Relaxed structures from a DFT study of a stack of α-In2Se3-type In2S3 (fourfold side up), α-In2Se3-type In2S3 (fourfold side down) and α-In2Se3-type In2S3 (fourfold side up) (bottom to top) in AcBbA BcCaB CbAaC stacking; sites lettered from the bottom, anions in capitals

They can include metastable forms, forms that only their symmetry keeps from distorting, and reference structures, such as a clean host or a free molecule. Many lattices were held, and may come from another functional.

A free-standing sheet (6 In and 9 S atoms), relaxed in r2SCAN+rVV10:
15
Lattice="3.3495 -1.9338 0 3.3495 1.9338 0 0 0 40" pbc="T T F"
S 0 0 7.458
In 4.466 0 8.66
S 2.233 0 10.29
In 2.233 0 12.673
S 0 0 13.816
S 2.233 0 16.834
In 4.466 0 17.977
S 4.466 0 20.36
In 0 0 21.989
S 2.233 0 23.189
S 4.466 0 26.172
In 2.233 0 27.372
S 0 0 29.001
In 0 0 31.385
S 4.466 0 32.531

A free-standing sheet (6 In and 9 S atoms), relaxed in rev-vdW-DF2:
15
Lattice="3.3693 -1.9453 0 3.3693 1.9453 0 0 0 40" pbc="T T F"
S 0 0 7.439
In 4.492 0 8.66
S 2.246 0 10.286
In 2.246 0 12.692
S 0 0 13.857
S 2.246 0 16.814
In 4.492 0 17.978
S 4.492 0 20.384
In 0 0 22.009
S 2.246 0 23.23
S 4.492 0 26.121
In 2.246 0 27.344
S 0 0 28.967
In 0 0 31.374
S 4.492 0 32.539

A free-standing sheet (6 In and 9 S atoms), relaxed in optB86b-vdW:
15
Lattice="3.3621 -1.9411 0 3.3621 1.9411 0 0 0 40" pbc="T T F"
S 0 0 7.432
In 4.483 0 8.656
S 2.241 0 10.282
In 2.241 0 12.686
S 0 0 13.853
S 2.241 0 16.811
In 4.483 0 17.978
S 4.483 0 20.382
In 0 0 22.006
S 2.241 0 23.23
S 4.483 0 26.127
In 2.241 0 27.351
S 0 0 28.975
In 0 0 31.379
S 4.483 0 32.548

A free-standing sheet (6 In and 9 S atoms), relaxed in LDA:
15
Lattice="3.3121 -1.9122 0 3.3121 1.9122 0 0 0 40" pbc="T T F"
S 0 0 7.714
In 4.416 0 8.92
S 2.208 0 10.511
In 2.208 0 12.883
S 0 0 14.034
S 2.208 0 16.859
In 4.416 0 18.009
S 4.416 0 20.383
In 0 0 21.973
S 2.208 0 23.182
S 4.416 0 25.945
In 2.208 0 27.154
S 0 0 28.743
In 0 0 31.117
S 4.416 0 32.267
